Relaxed structures: amorphous Hf68Al18Zr14 oxynitride with 18% N

A learned potential made each cell by melting and quenching, and DFT then relaxed it at 0 K.

A cell of the glass, with its volume free (Al7Hf24N11O52Zr5), relaxed in r2SCAN+rVV10:
99
Lattice="10.5454 0 0 0 10.5454 0 0 0 10.5454" pbc="T T T"
Hf 0.098 9.823 0.107
O 4.612 1.716 0.222
O 2.889 3.66 0.306
O 8.598 2.935 0.359
O 2.29 6.418 0.362
O 1.933 8.892 0.409
O 6.865 0.515 0.692
O 7.118 7.817 0.768
O 4.256 9.786 0.842
O 2.064 0.79 1.077
Hf 6.396 4.204 1.074
O 10.423 5.761 1.06
Hf 5.117 7.77 1.127
O 9.835 8.184 1.35
Hf 8.547 6.435 1.398
O 0.453 3.264 1.48
Hf 7.953 9.535 1.456
O 9.663 0.267 1.677
N 5.206 5.742 1.698
Hf 1.135 7.341 1.803
Zr 5.333 0.846 2.033
Al 2.797 9.63 2.012
Zr 2.283 2.729 2.097
O 6.521 2.615 2.447
Hf 9.143 3.154 2.383
N 7.897 4.808 2.498
O 6.053 9.274 2.459
N 3.434 7.877 2.747
N 1.232 9.239 2.918
O 4.117 2.515 2.979
O 2.22 4.754 3.006
O 3.771 0.061 3.192
Hf 3.94 5.86 3.313
O 8.181 7.246 3.273
Hf 0 0.195 3.567
O 1.55 1.541 3.749
O 0.382 6.877 3.682
O 6.161 0.582 4.036
N 9.103 1.758 3.96
O 8.64 9.651 3.981
O 10.057 4.08 4.103
Hf 7.028 5.733 4.327
Hf 5.071 9.167 4.329
Hf 5.587 2.829 4.429
O 5.577 7.257 4.422
Al 7.839 0.594 4.506
Al 2.938 0.893 4.67
N 4.997 4.74 4.729
Hf 1.952 8.289 4.699
Hf 1.021 5.156 4.811
Hf 9.373 7.834 4.831
O 2.783 6.404 5.038
O 7.34 3.765 5.118
O 0.362 9.524 5.356
N 3.269 9.634 5.381
O 4.335 1.713 5.591
O 8.269 6.478 5.698
Zr 9.129 3.013 5.765
O 2.398 3.944 5.776
O 7.647 1.15 6.142
O 0.385 6.929 6.079
O 2.056 1.081 6.422
O 5.615 9.45 6.443
Hf 3.914 5.33 6.539
O 0.07 4.421 6.591
Hf 3.923 0.242 7.098
O 10.304 1.785 7.053
O 9.037 9.41 7.163
Hf 1.703 2.921 7.358
N 5.763 5.863 7.435
O 3.365 7.133 7.405
Al 10.38 5.975 7.503
Zr 0.555 10.222 7.451
Hf 7.239 10.336 7.567
O 8.448 3.597 7.821
Hf 5.297 7.742 7.926
O 3.308 4.229 8.147
N 2.676 9.725 8.349
O 8.919 6.444 8.371
O 7.096 8.425 8.42
Hf 7.204 4.961 8.546
O 5.387 0.383 8.612
O 3.178 1.854 8.607
O 1.1 5.925 8.72
Al 8.93 8.253 8.654
N 0.299 8.572 8.824
O 7.766 1.185 8.878
O 0.608 3.397 9.07
Zr 2.22 7.66 9.111
Hf 9.398 2.343 9.173
O 0.222 0.749 9.302
Al 4.048 3.254 9.499
N 5.934 3.471 9.571
Al 6.257 1.548 9.796
O 4.496 7.692 9.756
Hf 3.21 0.309 10.023
O 8.723 9.446 10.073
Hf 1.198 4.753 10.45
O 7.531 5.468 10.453

A cell of the glass, with its volume free (Al6Hf25N12O51Zr5), relaxed in r2SCAN+rVV10:
99
Lattice="10.5963 0 0 0 10.5963 0 0 0 10.5963" pbc="T T T"
Hf 10.311 3.174 0.056
Hf 6.62 2.916 0.243
O 5.562 4.686 0.243
O 8.348 3.935 0.3
O 9.875 9.908 0.287
O 4.839 1.689 0.423
N 1.188 1.738 0.467
N 1.823 9.891 0.62
Hf 8.186 9.078 1.068
O 7.285 1.24 1.291
Hf 10.256 6.195 1.256
N 0.799 4.388 1.524
O 4.074 8.994 1.744
Hf 0.217 0.328 1.813
O 3.462 3.775 1.806
O 9.745 2.167 1.917
Al 5.028 4.953 1.887
Hf 5.543 0.444 2.128
O 3.766 6.253 2.196
Al 2.765 10.061 2.17
Al 2.232 5.349 2.271
O 6.525 9.208 2.316
O 6.161 3.621 2.447
O 6.216 6.332 2.388
O 9.163 7.688 2.407
O 1.118 6.883 2.487
O 3.607 0.974 2.577
Al 8.301 1.443 2.799
O 9.244 5.13 2.755
N 9.01 10.281 3.004
Hf 4.961 7.768 3.168
N 1.387 9.888 3.315
Hf 10.477 3.622 3.394
Hf 7.886 6.359 3.537
Hf 3.072 2.69 3.573
N 6.582 1.123 3.774
Zr 0.148 8.23 3.837
O 1.119 1.991 3.887
O 2.03 4.556 3.889
O 8.627 2.805 3.972
Hf 7.294 9.822 4.346
Hf 6.685 3.198 4.405
O 5.002 9.601 4.365
O 6.702 7.776 4.509
O 4.539 3.616 4.659
O 4.279 6.699 4.831
O 9.282 7.14 4.903
O 1.433 7.025 5.125
Hf 1.585 0.291 5.19
O 3.337 1.416 5.21
N 7.402 5.204 5.213
O 10.494 4.275 5.507
Hf 2.804 5.493 5.618
N 0.11 9.462 5.687
Zr 5.962 6.524 6.142
O 2.785 9.458 6.102
Al 4.512 9.814 6.069
O 7.826 9.982 6.191
Hf 9.307 5.671 6.251
O 6.394 2.705 6.4
O 9.261 1.643 6.547
O 2.355 3.631 6.455
Hf 4.258 2.688 6.569
Al 9.439 10.427 6.673
Hf 1.315 8.176 6.79
O 4.622 5.046 6.858
O 5.347 8.476 6.934
O 4.828 0.669 7.087
O 1.129 1.08 7.108
Hf 0.365 2.905 7.186
O 2.393 6.411 7.43
O 9.055 4.195 7.728
Hf 7.859 2.451 7.801
N 10.274 6.847 7.782
N 6.789 6.462 8.1
O 9.824 9.891 8.301
O 4.348 3.009 8.656
O 1.599 8.99 8.723
O 6.796 3.97 8.904
Hf 4.974 5.112 8.943
Hf 5.941 8.231 8.878
O 9.749 1.952 9.043
N 1.228 3.483 8.972
Hf 1.419 5.528 8.988
Hf 4.836 0.832 9.102
O 2.846 1.141 9.183
O 6.797 1.499 9.194
Zr 0.936 0.475 9.324
Hf 10.16 8.212 9.328
Zr 8.253 5.465 9.365
O 4.349 9.532 9.364
O 4.581 7.04 9.683
O 3.107 4.978 9.91
O 10.207 5.179 9.968
O 6.941 9.386 10.131
Hf 2.808 2.894 10.352
O 1.137 7.115 10.382
Zr 2.881 8.46 10.357
N 8.719 7.263 10.503

A cell of the glass, with its volume free (Al7Hf24N11O52Zr5), relaxed in r2SCAN+rVV10:
99
Lattice="10.7398 0 0 0 10.7398 0 0 0 10.7398" pbc="T T T"
Hf 3.473 0.706 0.15
O 9.207 6.332 0.063
O 7.377 9.192 0.13
O 2.812 4.065 0.31
O 7.375 3.472 0.407
Hf 7.346 5.59 0.486
O 1.657 1.664 0.571
O 5.201 1.76 0.61
Hf 5.517 8.973 0.848
O 0.815 7.346 0.895
Al 8.77 10.262 0.979
O 10.157 0.74 1.207
O 10.64 4.081 1.248
N 5.272 4.939 1.173
O 3.974 7.748 1.242
O 6.44 7.161 1.593
Hf 5.985 3.153 1.895
N 2.998 10.308 1.876
Hf 10.262 6.028 2.031
Al 4.583 6.331 2.173
Hf 1.109 0.727 2.32
Hf 2.162 8.168 2.266
N 8.313 5.049 2.359
O 9.065 7.539 2.553
O 5.73 9.991 2.569
O 2.859 6.235 2.73
O 8.634 10.081 2.727
Hf 9.295 3.233 2.848
O 0.653 9.596 2.842
O 7.51 2.101 2.901
Hf 7.41 6.658 3.444
O 0.056 1.949 3.585
O 0.684 7.179 3.56
O 5.927 4.107 3.712
Zr 3.954 10.39 3.708
O 10.647 4.73 3.809
O 5.302 6.513 3.902
O 4.887 1.658 3.992
O 3.29 4.058 4.022
Hf 9.909 8.713 3.975
Hf 7.144 10.207 4.026
O 2.345 1.024 4.093
O 3.242 8.569 4.119
Zr 1.862 5.604 4.423
Al 3.373 2.422 4.526
N 7.735 8.426 4.656
O 8.595 3.303 4.835
Hf 6.717 2.635 4.891
Al 4.742 4.899 4.882
O 8.336 5.963 5.029
O 5.372 9.671 5.197
O 10.088 10.427 5.275
Hf 0.647 1.229 5.496
O 7.107 0.769 5.63
Hf 4.661 7.699 5.678
N 3.439 6.047 5.807
Zr 9.736 4.743 5.851
O 10.032 7.905 5.876
O 2.484 2.594 6.059
N 5.471 3.683 6.222
N 0.933 5.338 6.373
N 10.571 2.771 6.633
O 6.152 6.522 6.604
Hf 8.054 7.45 6.579
N 1.522 10.625 6.819
Al 6.047 10.582 6.787
O 4.404 0.554 6.925
Al 1.393 3.685 7
Hf 10.611 9.445 7.104
O 3.586 8.333 7.228
O 6.961 9.102 7.33
O 8.561 5.5 7.416
Zr 4.071 2.54 7.616
Hf 6.675 4.716 7.74
Hf 2.328 6.502 7.682
Al 9.546 2.127 8.01
Zr 2.968 10.11 8.086
N 9.645 0.25 8.22
O 1.083 8.099 8.199
O 7.977 2.97 8.255
O 2.532 3.917 8.308
O 9.134 8.187 8.323
O 6.578 0.546 8.398
N 5.354 3.408 8.941
O 3.237 1.348 9.002
Hf 8.014 9.866 9.006
O 3.607 6.37 9.13
O 0.778 5.68 9.341
O 10.672 2.484 9.376
O 6.408 5.765 9.438
Hf 6.8 2.063 9.731
Hf 10.565 7.45 9.836
O 1.814 10.201 9.835
Hf 0.153 0.529 10.056
Hf 4.331 4.828 10.066
O 4.561 9.904 10.11
Hf 1.038 3.926 10.339
O 8.139 0.751 10.502
O 9.88 9.43 10.484

A cell of the glass, with its volume free (Al6Hf26N12O53Zr5), relaxed in r2SCAN+rVV10:
102
Lattice="10.7268 0 0 0 10.7268 0 0 0 10.7268" pbc="T T T"
O 2.566 8.072 0.09
Hf 2.114 0.104 0.409
N 8.237 7.514 0.374
O 1.424 2.026 0.538
O 8.425 10.154 0.687
O 3.856 1.265 0.783
O 6.595 2.204 0.812
N 9.754 4.646 0.826
Hf 3.103 3.307 0.856
Hf 5.634 6.283 0.868
O 5.841 10.508 1.002
Hf 8.288 3.103 1.287
N 0.26 10.151 1.325
O 4.845 4.401 1.455
Zr 9.524 8.376 1.756
O 0.643 7.19 1.949
O 4.091 6.953 2.076
O 2.954 9.932 2.11
Hf 2.419 8 2.166
Hf 7.434 0.207 2.291
O 1.855 4.383 2.309
Hf 0.043 5.323 2.477
O 6.526 6.917 2.517
Hf 4.474 0.416 2.6
N 8.938 1.69 2.667
O 3.644 2.54 2.816
O 9.243 6.641 3.005
N 7.592 3.974 3.06
Hf 5.51 3.526 3.161
Hf 10.507 0.363 3.292
N 8.735 9.634 3.299
O 6.095 1.479 3.44
O 5.912 9.49 3.485
O 1.519 1.295 3.906
Hf 7.67 5.861 3.907
Hf 5.033 7.489 3.918
O 10.659 3.928 3.998
Hf 2.065 3.359 4.129
O 3.025 7.875 4.065
O 5.543 5.312 4.202
Hf 8.856 2.947 4.548
O 3.946 0.36 4.606
O 0.688 9.712 4.598
Al 7.52 9.256 4.672
O 2.813 5.138 4.893
O 6.924 7.594 4.997
O 9.797 1.186 5.133
O 4.637 3.147 5.085
Al 2.259 10.633 5.106
N 0.449 6.84 5.325
Hf 5.485 1.307 5.629
Al 4.428 4.921 5.633
N 8.377 5.18 5.695
Al 10.59 8.544 5.658
O 6.858 10.505 5.818
O 7.266 2.492 5.894
O 4.56 6.747 5.902
Zr 2.488 7.08 6.038
O 8.867 8.908 6.033
O 1.618 3.177 6.101
O 2.79 9.137 6.098
O 9.756 3.356 6.504
Hf 10.419 5.429 6.545
N 1.975 0.729 6.785
Hf 0.14 1.676 6.821
Hf 7.436 6.947 6.94
O 4.103 4.361 7.325
O 4.648 1.343 7.393
O 0.535 8.753 7.383
Hf 7.883 3.676 7.457
Hf 7.939 10.187 7.523
Zr 2.994 2.584 7.637
O 6.597 5.266 7.681
O 1.465 5.823 7.667
N 9.236 6.591 7.907
Hf 2.266 9.816 7.921
O 9.461 0.834 8.041
N 6.905 8.468 8.144
O 3.107 7.829 8.322
O 1.064 2.571 8.517
Al 10.215 7.969 8.563
O 6.575 2.857 8.807
O 9.335 4.119 8.903
Hf 5.223 4.447 9.032
O 9.188 9.286 9.107
O 6.919 0.195 9.156
Hf 2.064 6.359 9.521
O 3.665 10.213 9.536
O 1.03 10.494 9.456
N 3.959 2.903 9.614
Al 3.947 8.456 9.773
O 0.165 7.02 9.896
Hf 5.481 1.369 10.013
O 4.144 5.887 9.988
Hf 8.838 5.869 10.049
Zr 0.17 3.363 10.106
Hf 9.893 0.141 10.187
Zr 7.108 9.008 10.168
O 1.792 4.6 10.449
O 6.914 5.122 10.417
O 9.437 2.015 10.637
O 5.396 8.047 10.595

A cell of the glass, with its volume free (Al7Hf24N11O52Zr5), relaxed in r2SCAN+rVV10:
99
Lattice="10.5571 0 0 0 10.5571 0 0 0 10.5571" pbc="T T T"
Hf 3.626 3.748 0.041
O 5.478 7.17 0.141
Al 7.194 10.542 0.112
O 5.522 10.209 0.507
O 5.237 2.46 0.61
O 8.011 6.532 0.717
O 8.05 9.104 0.736
O 3.209 9.535 0.738
Zr 1.195 9.965 0.999
O 7.604 4.021 1.222
Hf 4.1 0.83 1.255
O 7.618 1.321 1.379
N 4.947 4.852 1.361
O 0.688 8.093 1.426
O 0.646 5.564 1.55
O 9.946 2.973 1.751
O 2.376 3.59 1.752
Hf 9.276 5.196 1.799
Al 4.998 6.643 1.757
O 2.17 1.029 1.922
Al 7.776 7.88 1.973
N 10.2 0.034 2.329
Hf 6.087 3.164 2.336
O 3.419 7.049 2.405
O 6.244 7.463 2.711
Hf 0.972 2.304 2.825
Hf 2.294 5.347 2.794
O 9.129 7.089 2.809
O 4.891 1.612 2.982
Hf 8.567 0.819 3.122
Hf 10.314 8.652 3.301
O 8.029 9.366 3.452
O 4.698 9.573 3.498
O 1.625 9.567 3.589
O 6.126 4.678 3.713
O 7.633 2.61 3.859
O 9.361 4.849 3.897
Hf 3.153 8.376 4.011
O 1.296 3.945 4.105
O 3.656 4.859 4.137
O 1.33 6.755 4.152
O 10.171 1.612 4.435
Zr 6.33 8.618 4.544
O 2.482 1.664 4.644
Hf 4.512 0.788 4.807
Al 5.068 5.66 4.795
Hf 7.697 4.414 4.887
O 4.615 7.385 5.011
O 6.844 6.402 5.212
Hf 0.299 5.294 5.33
O 10.349 9.132 5.304
O 6.3 0.032 5.405
Hf 1.325 0.059 5.47
Hf 3.17 3.443 5.587
N 5.01 2.598 5.656
N 3.196 9.772 5.721
Al 9.721 2.19 6.054
O 9.572 6.476 6.338
N 4.617 5.172 6.566
O 6.763 8.543 6.572
N 9.904 3.88 6.705
O 1.859 4.802 6.666
O 8.563 1.125 6.836
O 7.258 4.47 6.848
O 0.595 1.517 6.876
Hf 6.08 6.698 7.115
O 1.924 7.384 7.117
Hf 10.505 8.058 7.16
Al 2.924 8.896 7.327
O 1.123 9.768 7.414
Hf 7.029 10.449 7.39
Zr 5.609 3.401 7.541
N 3.053 2.601 7.592
O 4.418 7.676 7.912
O 8.956 9.282 7.924
Hf 3.208 5.862 8.04
O 5.587 1.273 8.088
Hf 1.221 3.341 8.116
Hf 8.91 5.106 8.21
Hf 10.098 0.451 8.395
Al 3.807 1.198 8.512
O 3.588 10.014 8.542
N 7.317 6.403 8.695
N 10.063 6.985 8.951
N 4.814 4.682 9.11
O 6.604 9.332 9.104
O 7.475 3.65 9.195
O 10.472 2.244 9.346
O 8.246 0.857 9.492
N 1.978 4.754 9.457
Zr 8.279 7.99 9.546
O 2.742 7.342 9.749
Hf 4.485 8.723 9.91
O 0.24 9.977 9.878
O 3.212 1.706 10.116
O 9.588 4.637 10.129
Hf 6.44 5.193 10.318
Zr 1.004 6.51 10.306
Hf 8.783 2.665 10.512

A cell of the glass, with its volume free (Al6Hf25N12O53Zr6), relaxed in r2SCAN+rVV10:
102
Lattice="10.5985 0 0 0 10.5985 0 0 0 10.5985" pbc="T T T"
O 1.906 8.767 0.103
O 8.475 2.799 0.164
N 0.128 10.56 0.228
Hf 9.011 4.824 0.385
O 3.467 3.779 0.515
Hf 0.107 7.788 0.602
N 5.198 6.247 0.686
Hf 10.294 1.946 0.901
Al 5.025 4.479 0.925
Hf 3.507 7.504 0.934
O 1.782 6.451 0.962
O 8.799 8.628 1.062
O 8.372 0.586 1.173
O 2.052 1.905 1.168
O 3.839 9.764 1.187
Zr 7.191 7.195 1.305
Hf 6.926 2.148 1.353
O 6.081 8.956 1.386
Hf 1.889 10.424 1.457
O 9.828 6.3 1.644
N 10.336 3.776 1.798
O 7.501 5.119 1.827
Al 3.178 3.149 2.192
O 5.189 3.356 2.35
O 0.554 8.799 2.353
Hf 0.922 5.323 2.488
Hf 9.379 9.976 2.591
N 0.04 1.003 2.919
O 2.971 4.857 2.884
N 3.718 7.773 3.02
N 7.746 2.461 3.171
O 6.798 7.599 3.331
Hf 5.293 9.095 3.306
O 2.418 10.099 3.384
Hf 6.818 4.365 3.631
O 5.323 0.642 3.693
O 2.781 2.345 3.702
Hf 9.779 2.779 3.908
Al 1.9 8.438 4.023
O 8.06 10.267 4.031
O 1.197 6.73 4.056
N 0.617 4.212 4.239
Hf 3.617 6.174 4.393
Al 1.297 0.442 4.481
Al 4.046 1.507 4.571
N 8.538 4.706 4.587
O 9.17 7.515 4.664
Hf 7.102 1.27 4.801
O 5.59 5.801 4.771
O 0.59 9.439 4.986
O 6.336 3.227 5.276
Hf 10.199 5.703 5.312
Hf 7.223 7.328 5.349
O 0.453 1.744 5.432
O 5.877 8.863 5.378
O 2.907 0.521 5.472
O 3.031 7.834 5.535
Hf 1.837 3.284 5.597
O 8.692 2.158 5.828
O 2.842 5.037 5.918
Al 9.988 8.548 5.873
O 3.921 2.682 5.967
O 5.854 0.838 6.416
Hf 7.767 4.016 6.531
O 8.333 5.967 6.724
N 8.504 8.89 6.849
N 0.204 4.274 6.865
O 0 7.119 6.893
Hf 4.227 4.212 7.322
Zr 3.587 0.856 7.352
O 2.315 9.779 7.384
Zr 6.722 9.757 7.359
O 1.879 2.164 7.546
Hf 3.553 8.118 7.503
Hf 10.284 2.251 7.558
O 4.282 6.237 7.646
O 6.554 7.51 7.619
N 6.178 4.386 7.922
O 4.754 9.85 8.137
O 8.495 3.127 8.199
Hf 1.093 5.698 8.166
O 10.242 0.328 8.265
Hf 8.685 7.264 8.267
O 7.541 0.74 8.542
O 1.944 7.53 8.493
O 4.441 2.453 8.567
O 2.628 4.468 8.663
Hf 6.567 2.535 8.961
Hf 1.185 9.732 8.996
Zr 5.816 6.271 9.122
O 10.005 8.502 9.324
O 2.735 0.551 9.496
O 7.064 9.118 9.522
O 0.391 2.711 9.636
O 10.294 5.835 9.561
O 4.402 7.977 9.645
Zr 2.449 2.61 9.715
Zr 8.809 10.235 9.852
N 7.756 6.364 9.967
Hf 5.207 9.815 10.28
O 5.844 1.105 10.57
O 6.238 3.663 10.575
